Relaxed structures from a DFT study of (CH3)3CNH2 adsorbed on Ru(0001) precovered with 1.9 (EtCp) per nm²

They can include metastable forms and reference structures, such as a clean host or a free molecule. Learned potentials proposed many of the starting structures, and made any amorphous part.

A slab (C25H38NRu100), relaxed in rev-vdW-DF2 with the first 50 atoms held:
164
Lattice="13.5531 0 0 -6.7765 11.7373 0 0 0 25" pbc="T T F"
Ru 0 1.565 6
Ru 2.711 1.565 6
Ru 5.421 1.565 6
Ru 8.132 1.565 6
Ru 10.842 1.565 6
Ru -1.355 3.912 6
Ru 1.355 3.912 6
Ru 4.066 3.912 6
Ru 6.777 3.912 6
Ru 9.487 3.912 6
Ru -2.711 6.26 6
Ru 0 6.26 6
Ru 2.711 6.26 6
Ru 5.421 6.26 6
Ru 8.132 6.26 6
Ru -4.066 8.607 6
Ru -1.355 8.607 6
Ru 1.355 8.607 6
Ru 4.066 8.607 6
Ru 6.776 8.607 6
Ru -5.421 10.955 6
Ru -2.711 10.955 6
Ru 0 10.955 6
Ru 2.711 10.955 6
Ru 5.421 10.955 6
Ru 1.355 0.782 8.138
Ru 4.066 0.782 8.138
Ru 6.777 0.782 8.138
Ru 9.487 0.782 8.138
Ru 12.198 0.782 8.138
Ru 0 3.13 8.138
Ru 2.711 3.13 8.138
Ru 5.421 3.13 8.138
Ru 8.132 3.13 8.138
Ru 10.843 3.13 8.138
Ru -1.355 5.477 8.138
Ru 1.355 5.477 8.138
Ru 4.066 5.477 8.138
Ru 6.777 5.477 8.138
Ru 9.487 5.477 8.138
Ru -2.711 7.825 8.138
Ru 0 7.825 8.138
Ru 2.711 7.825 8.138
Ru 5.421 7.825 8.138
Ru 8.132 7.825 8.138
Ru -4.066 10.172 8.138
Ru -1.355 10.172 8.138
Ru 1.355 10.172 8.138
Ru 4.066 10.172 8.138
Ru 6.777 10.172 8.138
Ru 0.005 1.565 10.276
Ru 2.715 1.561 10.285
Ru 5.415 1.557 10.284
Ru 8.134 1.565 10.282
Ru 10.838 1.557 10.268
Ru -1.354 3.914 10.278
Ru 1.357 3.918 10.271
Ru 4.058 3.906 10.252
Ru 6.773 3.912 10.279
Ru 9.481 3.917 10.266
Ru -2.717 6.265 10.267
Ru 0 6.255 10.264
Ru 2.706 6.255 10.273
Ru 5.429 6.255 10.266
Ru 8.128 6.258 10.268
Ru -4.068 8.609 10.29
Ru -1.364 8.605 10.27
Ru 1.349 8.602 10.277
Ru 4.064 8.605 10.297
Ru 6.772 8.601 10.254
Ru -5.417 10.958 10.26
Ru -2.713 10.959 10.278
Ru -0.002 10.955 10.256
Ru 2.71 10.963 10.272
Ru 5.425 10.955 10.254
Ru 1.343 0.782 12.326
Ru 6.77 0.791 12.321
Ru 0.021 3.1 12.316
Ru 2.713 3.139 12.319
Ru 5.423 3.119 12.316
Ru 8.113 3.117 12.32
Ru 10.827 3.149 12.318
Ru 4.052 5.441 12.317
Ru 9.488 5.453 12.323
Ru 2.716 7.8 12.315
Ru -2.71 7.864 12.323
Ru -4.06 10.178 12.326
Ru -1.345 10.187 12.321
Ru 1.329 10.191 12.314
Ru 6.809 10.192 12.309
Ru 4.06 0.772 12.421
Ru 12.197 0.777 12.368
Ru 6.778 5.435 12.448
Ru -1.353 5.455 12.366
Ru -0.002 7.848 12.385
Ru 5.436 7.793 12.359
Ru 8.159 7.832 12.416
Ru 4.053 10.153 12.39
Ru 9.454 0.796 12.458
Ru 1.357 5.464 12.473
C -0.93 7.076 14.444
C 4.842 10.882 14.445
C 11.658 0.611 14.47
C -0.877 5.614 14.475
C 7.556 5.778 14.531
C 8.265 7.076 14.503
C 5.923 7.495 14.468
C 0.411 7.611 14.509
C 7.263 8.11 14.482
C 3.468 10.434 14.486
C 2.623 11.648 14.533
C 10.252 1.072 14.554
C 0.56 5.239 14.576
C 6.139 6.03 14.552
C 1.331 6.457 14.554
N 4.014 1.034 14.662
H 3.161 1.609 14.733
H 4.154 5.187 14.748
H 4.803 1.689 14.765
H 10.443 3.21 14.792
H -1.812 7.645 14.756
H -3.82 10.227 14.771
H 5.678 10.278 14.798
H -1.315 10.472 14.839
H 9.254 7.21 14.945
H 7.451 9.117 14.858
H 12.441 1.125 15.039
H 0.43 3.124 14.961
H 7.999 4.879 14.966
H -1.63 5.052 15.037
H 2.33 6.532 14.991
H 5.111 7.952 15.047
H 0.651 8.571 14.971
H 3.163 9.493 14.951
H 1.619 11.645 14.963
H 8.825 2.573 15.103
H 5.472 4.079 15.116
H 2.044 3.807 15.168
C 5.149 5.128 15.245
C 9.898 2.359 15.259
C 0.974 4.01 15.351
H -4.876 11.392 15.619
C -3.92 10.846 15.685
C 4.038 0.066 15.81
C -1.42 11.037 15.785
H -0.561 11.725 15.859
H -3.956 10.171 16.555
H -1.374 10.328 16.626
C 4.987 5.458 16.736
C 10.22 2.315 16.759
H 11.295 2.154 16.932
C 0.711 4.16 16.857
H 4.607 6.48 16.883
C 3.921 0.881 17.108
H 2.975 1.445 17.131
H -0.355 4.339 17.06
H 4.754 1.598 17.197
H 9.936 3.259 17.248
H 4.28 4.762 17.214
H 9.674 1.495 17.251
H 1.28 5.007 17.27
H 5.953 5.38 17.259
H 1.009 3.25 17.401
H 3.946 0.219 17.987

A slab (C25H38NRu100), relaxed in rev-vdW-DF2 with the first 50 atoms held:
164
Lattice="13.5531 0 0 -6.7765 11.7373 0 0 0 25" pbc="T T F"
Ru 0 1.565 6
Ru 2.711 1.565 6
Ru 5.421 1.565 6
Ru 8.132 1.565 6
Ru 10.842 1.565 6
Ru -1.355 3.912 6
Ru 1.355 3.912 6
Ru 4.066 3.912 6
Ru 6.777 3.912 6
Ru 9.487 3.912 6
Ru -2.711 6.26 6
Ru 0 6.26 6
Ru 2.711 6.26 6
Ru 5.421 6.26 6
Ru 8.132 6.26 6
Ru -4.066 8.607 6
Ru -1.355 8.607 6
Ru 1.355 8.607 6
Ru 4.066 8.607 6
Ru 6.776 8.607 6
Ru -5.421 10.955 6
Ru -2.711 10.955 6
Ru 0 10.955 6
Ru 2.711 10.955 6
Ru 5.421 10.955 6
Ru 1.355 0.782 8.138
Ru 4.066 0.782 8.138
Ru 6.777 0.782 8.138
Ru 9.487 0.782 8.138
Ru 12.198 0.782 8.138
Ru 0 3.13 8.138
Ru 2.711 3.13 8.138
Ru 5.421 3.13 8.138
Ru 8.132 3.13 8.138
Ru 10.843 3.13 8.138
Ru -1.355 5.477 8.138
Ru 1.355 5.477 8.138
Ru 4.066 5.477 8.138
Ru 6.777 5.477 8.138
Ru 9.487 5.477 8.138
Ru -2.711 7.825 8.138
Ru 0 7.825 8.138
Ru 2.711 7.825 8.138
Ru 5.421 7.825 8.138
Ru 8.132 7.825 8.138
Ru -4.066 10.172 8.138
Ru -1.355 10.172 8.138
Ru 1.355 10.172 8.138
Ru 4.066 10.172 8.138
Ru 6.777 10.172 8.138
Ru -4.072 8.617 10.24
Ru -0.005 1.555 10.267
Ru 2.718 1.56 10.294
Ru 5.416 1.562 10.284
Ru 8.135 1.565 10.273
Ru 10.849 1.565 10.264
Ru -1.365 3.91 10.261
Ru 1.362 3.908 10.283
Ru 4.066 3.899 10.254
Ru 6.77 3.915 10.282
Ru 9.485 3.914 10.278
Ru -2.717 6.259 10.267
Ru -0.007 6.264 10.272
Ru 2.717 6.258 10.256
Ru 5.415 6.253 10.278
Ru 8.129 6.264 10.269
Ru -1.358 8.612 10.29
Ru 1.35 8.604 10.274
Ru 4.054 8.593 10.295
Ru 6.773 8.601 10.281
Ru -5.42 10.959 10.259
Ru -2.708 10.957 10.279
Ru -0.002 10.96 10.267
Ru 2.712 10.95 10.257
Ru 5.42 10.953 10.272
Ru 1.354 0.772 12.318
Ru 6.782 0.773 12.324
Ru 9.48 0.758 12.347
Ru 0.013 3.121 12.304
Ru 2.709 3.105 12.324
Ru 5.45 3.14 12.323
Ru 8.092 3.136 12.318
Ru 6.767 5.443 12.331
Ru -1.368 5.458 12.315
Ru 1.333 5.461 12.336
Ru 5.434 7.838 12.318
Ru -0.01 7.861 12.335
Ru 4.086 10.146 12.319
Ru -4.088 10.189 12.324
Ru -1.31 10.177 12.328
Ru 1.339 10.183 12.323
Ru 6.787 10.17 12.327
Ru 4.086 0.765 12.429
Ru 12.218 0.764 12.444
Ru 10.857 3.108 12.408
Ru 4.074 5.468 12.449
Ru 9.486 5.469 12.432
Ru -2.7 7.83 12.371
Ru 2.714 7.83 12.402
Ru 8.12 7.838 12.379
C 1.606 6.949 14.42
C -3.929 8.232 14.412
C 11.215 0.374 14.5
C 9.856 0.941 14.458
C 10.026 2.401 14.474
C 11.432 2.707 14.525
C 2.971 5.049 14.508
C 1.572 5.492 14.461
C -3.382 5.951 14.504
C 8.736 6.068 14.486
C 3.828 6.204 14.543
C -2.806 7.314 14.471
C 2.976 7.427 14.53
C 8.353 7.503 14.502
C 12.191 1.434 14.574
N 3.817 0.814 14.675
H 0.753 7.566 14.733
H -3.847 9.276 14.725
H 3.033 0.151 14.758
H 6.529 1.339 14.81
H 3.382 1.744 14.755
H 9.24 3.075 14.826
H 6.929 9.961 14.779
H 3.265 4.074 14.902
H 8.072 5.313 14.916
H -1.051 10.651 14.902
H 4.635 11.105 14.873
H 9.034 0.464 15.001
H -1.707 3.605 14.987
H 0.77 4.939 14.956
H -2.866 5.121 14.983
H 4.8 6.185 15.038
H -1.876 7.567 14.985
H 0.47 0.443 15.114
H 0.564 2.204 15.116
H 6.298 7.536 15.118
H 4.322 8.986 15.112
H 2.615 9.439 15.173
C -0.089 1.353 15.388
C 3.321 8.618 15.396
C 7.265 7.928 15.478
H 5.59 2.624 15.597
C 5.927 1.578 15.706
C 7.134 9.424 15.728
C 4.748 0.62 15.841
C -1.546 10.909 15.857
H -2.38 10.208 16.023
H -5.501 9.854 16.161
H 7.463 7.422 16.446
H 6.308 9.635 16.424
H 6.576 1.509 16.593
H -0.817 10.764 16.67
C -0.371 1.366 16.898
C 3.293 8.292 16.896
C 3.958 0.929 17.122
H 3.605 1.974 17.124
H 4.017 7.501 17.145
H 3.08 0.268 17.21
H 12.576 0.495 17.191
H -0.923 2.272 17.191
H 2.295 7.942 17.205
H 0.566 1.339 17.475
H 3.542 9.181 17.496
H 4.587 0.781 18.012

A slab (C25H38NRu100), relaxed in rev-vdW-DF2 with the first 50 atoms held:
164
Lattice="13.5531 0 0 -6.7765 11.7373 0 0 0 25" pbc="T T F"
Ru 0 1.565 6
Ru 2.711 1.565 6
Ru 5.421 1.565 6
Ru 8.132 1.565 6
Ru 10.842 1.565 6
Ru -1.355 3.912 6
Ru 1.355 3.912 6
Ru 4.066 3.912 6
Ru 6.777 3.912 6
Ru 9.487 3.912 6
Ru -2.711 6.26 6
Ru 0 6.26 6
Ru 2.711 6.26 6
Ru 5.421 6.26 6
Ru 8.132 6.26 6
Ru -4.066 8.607 6
Ru -1.355 8.607 6
Ru 1.355 8.607 6
Ru 4.066 8.607 6
Ru 6.776 8.607 6
Ru -5.421 10.955 6
Ru -2.711 10.955 6
Ru 0 10.955 6
Ru 2.711 10.955 6
Ru 5.421 10.955 6
Ru 1.355 0.782 8.138
Ru 4.066 0.782 8.138
Ru 6.777 0.782 8.138
Ru 9.487 0.782 8.138
Ru 12.198 0.782 8.138
Ru 0 3.13 8.138
Ru 2.711 3.13 8.138
Ru 5.421 3.13 8.138
Ru 8.132 3.13 8.138
Ru 10.843 3.13 8.138
Ru -1.355 5.477 8.138
Ru 1.355 5.477 8.138
Ru 4.066 5.477 8.138
Ru 6.777 5.477 8.138
Ru 9.487 5.477 8.138
Ru -2.711 7.825 8.138
Ru 0 7.825 8.138
Ru 2.711 7.825 8.138
Ru 5.421 7.825 8.138
Ru 8.132 7.825 8.138
Ru -4.066 10.172 8.138
Ru -1.355 10.172 8.138
Ru 1.355 10.172 8.138
Ru 4.066 10.172 8.138
Ru 6.777 10.172 8.138
Ru -0.001 1.568 10.264
Ru 2.718 1.557 10.288
Ru 5.423 1.566 10.269
Ru 8.131 1.57 10.268
Ru 10.839 1.576 10.271
Ru -1.348 3.918 10.266
Ru 1.361 3.918 10.286
Ru 4.065 3.899 10.268
Ru 6.78 3.907 10.28
Ru 9.483 3.904 10.261
Ru -2.708 6.263 10.26
Ru 0.008 6.261 10.284
Ru 2.702 6.258 10.255
Ru 5.422 6.263 10.285
Ru 8.136 6.256 10.263
Ru -4.074 8.605 10.271
Ru -1.358 8.612 10.284
Ru 1.349 8.608 10.25
Ru 4.06 8.617 10.264
Ru 6.784 8.614 10.258
Ru -5.426 10.948 10.265
Ru -2.716 10.96 10.29
Ru -0.009 10.958 10.271
Ru 2.705 10.958 10.294
Ru 5.417 10.958 10.277
Ru 9.477 0.749 12.323
Ru 1.33 0.796 12.319
Ru 6.788 0.77 12.327
Ru 12.212 0.796 12.323
Ru 0.034 3.087 12.323
Ru 2.708 3.12 12.323
Ru 5.414 3.144 12.321
Ru 4.084 5.435 12.318
Ru -1.34 5.474 12.319
Ru 6.752 5.45 12.313
Ru 9.489 5.482 12.343
Ru -2.727 7.848 12.316
Ru 2.686 7.828 12.347
Ru 5.402 7.816 12.326
Ru -4.047 10.165 12.317
Ru -1.374 10.171 12.327
Ru 1.356 10.198 12.33
Ru 4.033 10.216 12.338
Ru 4.088 0.782 12.425
Ru 8.138 3.126 12.449
Ru 10.875 3.118 12.395
Ru -0.04 7.836 12.412
Ru 8.122 7.842 12.432
Ru 6.792 10.194 12.398
Ru 1.356 5.448 12.46
C 10.725 4.34 14.427
C 5.698 7.819 14.441
C 5.667 9.273 14.398
C 9.037 2.728 14.535
C 10.506 2.913 14.534
C 8.401 4.017 14.525
C 9.452 5.058 14.451
C 0.621 5.844 14.543
C -0.095 7.142 14.508
C 7.112 7.431 14.498
C 2.245 7.562 14.452
C 0.907 8.177 14.46
C 7.918 8.618 14.537
C 7.021 9.806 14.523
C 2.037 6.098 14.551
N 3.954 1.039 14.664
H 4.032 2.066 14.701
H 4.787 9.854 14.708
H 6.644 0.523 14.776
H 2.954 0.842 14.807
H -1.898 4.809 14.764
H 4.015 5.227 14.798
H 0.742 9.197 14.816
H -1.71 10.287 14.833
H 7.422 6.468 14.897
H 4.931 7.23 14.942
H 11.261 0.967 15.026
H 8.584 1.831 14.957
H 7.413 4.2 14.951
H 0.202 4.948 15.008
H 9.376 5.996 15.008
H -1.081 7.283 14.956
H 3.044 8.045 15.025
H -4.644 8.655 14.995
H -1.093 2.264 15.12
H 13.416 0.079 15.178
H 2.669 4.151 15.158
H -5.224 11.332 15.238
C 11.408 2.017 15.348
C 3.009 5.196 15.273
C -6.251 10.977 15.437
C 6.181 0.929 15.698
H 6.247 2.028 15.661
C 4.734 0.466 15.815
C -2.125 10.68 15.781
H -3.167 10.331 15.856
H 6.767 0.57 16.559
H -1.553 10.251 16.619
C 3.136 5.55 16.762
C 11.151 2.14 16.857
H 3.514 6.574 16.904
C 7.153 10.617 16.923
C 4.113 1.003 17.114
H 10.114 1.866 17.107
H 4.159 2.103 17.144
H 6.124 10.293 17.144
H 3.058 0.697 17.202
H 11.316 3.173 17.201
H 7.83 9.796 17.207
H 3.83 4.862 17.27
H 2.158 5.481 17.262
H 11.823 1.479 17.425
H -6.175 11.483 17.564
H 4.654 0.615 17.991

A slab (C25H38NRu100), relaxed in rev-vdW-DF2 with the first 50 atoms held:
164
Lattice="13.5531 0 0 -6.7765 11.7373 0 0 0 25" pbc="T T F"
Ru 0 1.565 6
Ru 2.711 1.565 6
Ru 5.421 1.565 6
Ru 8.132 1.565 6
Ru 10.842 1.565 6
Ru -1.355 3.912 6
Ru 1.355 3.912 6
Ru 4.066 3.912 6
Ru 6.777 3.912 6
Ru 9.487 3.912 6
Ru -2.711 6.26 6
Ru 0 6.26 6
Ru 2.711 6.26 6
Ru 5.421 6.26 6
Ru 8.132 6.26 6
Ru -4.066 8.607 6
Ru -1.355 8.607 6
Ru 1.355 8.607 6
Ru 4.066 8.607 6
Ru 6.776 8.607 6
Ru -5.421 10.955 6
Ru -2.711 10.955 6
Ru 0 10.955 6
Ru 2.711 10.955 6
Ru 5.421 10.955 6
Ru 1.355 0.782 8.138
Ru 4.066 0.782 8.138
Ru 6.777 0.782 8.138
Ru 9.487 0.782 8.138
Ru 12.198 0.782 8.138
Ru 0 3.13 8.138
Ru 2.711 3.13 8.138
Ru 5.421 3.13 8.138
Ru 8.132 3.13 8.138
Ru 10.843 3.13 8.138
Ru -1.355 5.477 8.138
Ru 1.355 5.477 8.138
Ru 4.066 5.477 8.138
Ru 6.777 5.477 8.138
Ru 9.487 5.477 8.138
Ru -2.711 7.825 8.138
Ru 0 7.825 8.138
Ru 2.711 7.825 8.138
Ru 5.421 7.825 8.138
Ru 8.132 7.825 8.138
Ru -4.066 10.172 8.138
Ru -1.355 10.172 8.138
Ru 1.355 10.172 8.138
Ru 4.066 10.172 8.138
Ru 6.777 10.172 8.138
Ru 4.065 3.911 10.246
Ru 0.007 1.563 10.279
Ru 2.718 1.555 10.286
Ru 5.413 1.562 10.286
Ru 8.125 1.571 10.285
Ru 10.843 1.561 10.26
Ru -1.359 3.909 10.264
Ru 1.355 3.907 10.27
Ru 6.77 3.919 10.265
Ru 9.482 3.917 10.265
Ru -2.701 6.263 10.267
Ru 0 6.262 10.263
Ru 2.698 6.26 10.279
Ru 5.42 6.259 10.274
Ru 8.127 6.256 10.263
Ru -4.063 8.606 10.28
Ru -1.353 8.606 10.284
Ru 1.354 8.61 10.263
Ru 4.063 8.612 10.306
Ru 6.771 8.597 10.269
Ru -5.418 10.96 10.264
Ru -2.711 10.956 10.284
Ru -0.005 10.953 10.262
Ru 2.714 10.959 10.274
Ru 5.417 10.956 10.264
Ru 1.345 0.794 12.329
Ru 6.763 0.792 12.319
Ru 0.022 3.099 12.333
Ru 2.729 3.124 12.318
Ru 5.405 3.145 12.317
Ru 8.102 3.12 12.305
Ru 10.838 3.131 12.32
Ru 4.066 5.456 12.322
Ru 2.719 7.824 12.322
Ru 5.382 7.803 12.324
Ru 8.113 7.839 12.347
Ru -2.701 7.863 12.32
Ru -4.071 10.18 12.33
Ru -1.342 10.166 12.329
Ru 1.324 10.182 12.317
Ru 6.808 10.183 12.32
Ru 4.069 0.766 12.425
Ru 9.444 0.8 12.415
Ru 12.199 0.784 12.359
Ru 1.381 5.45 12.389
Ru -1.36 5.476 12.356
Ru 9.477 5.459 12.385
Ru 4.052 10.165 12.438
Ru 6.763 5.466 12.463
Ru 0.002 7.825 12.452
C 0.206 4.986 14.44
C 9.257 6.69 14.438
C 9.372 0.105 14.514
C 11.688 0.626 14.464
C 10.324 1.186 14.47
C 8.955 5.279 14.509
C -1.016 5.785 14.466
C 1.376 5.837 14.529
C 6.925 6.464 14.531
C -0.577 7.198 14.531
C 0.862 7.228 14.528
C 8.014 7.455 14.462
C 3.359 10.577 14.541
C 4.76 10.897 14.538
C 7.477 5.135 14.587
H 6.784 10.15 14.622
N 3.973 1.029 14.668
H 3.054 1.496 14.716
H 0.227 3.933 14.747
H -3.553 10.123 14.745
H 4.669 1.778 14.79
H 10.107 2.191 14.844
H -3.345 7.125 14.755
H 8.373 0.193 14.942
H 5.937 6.704 14.934
H -1.072 10.683 14.877
H 12.486 1.123 15.025
H 9.618 4.557 14.993
H -1.886 5.433 15.026
H 3.474 6.024 14.966
H -1.183 7.985 14.984
H 1.437 8.05 14.959
H 7.959 8.402 15.003
H 5.525 8.969 15.048
H 2.973 9.668 15.008
H 7.272 3.048 15.074
H 2.835 4.385 15.108
H 5.77 3.974 15.163
C 5.813 10.026 15.164
C 2.6 5.442 15.324
C 6.85 4.02 15.394
H -4.751 11.142 15.598
C -3.739 10.714 15.666
C 4.09 0.07 15.818
C -1.28 11.214 15.825
H 6.257 0.269 15.936
H -3.704 10.027 16.527
C 6.043 10.351 16.648
H -1.167 10.507 16.661
C 2.42 5.646 16.835
H 6.407 11.38 16.782
C 7.061 4.216 16.902
C 3.842 0.86 17.113
H 2.833 1.304 17.113
H 2.224 6.702 17.076
H 6.785 9.666 17.086
H 4.577 1.674 17.222
H 8.132 4.263 17.152
H 1.572 5.054 17.214
H 6.596 5.153 17.245
H 5.104 10.248 17.213
H 3.324 5.337 17.382
H 6.618 3.385 17.475
H 3.926 0.204 17.992
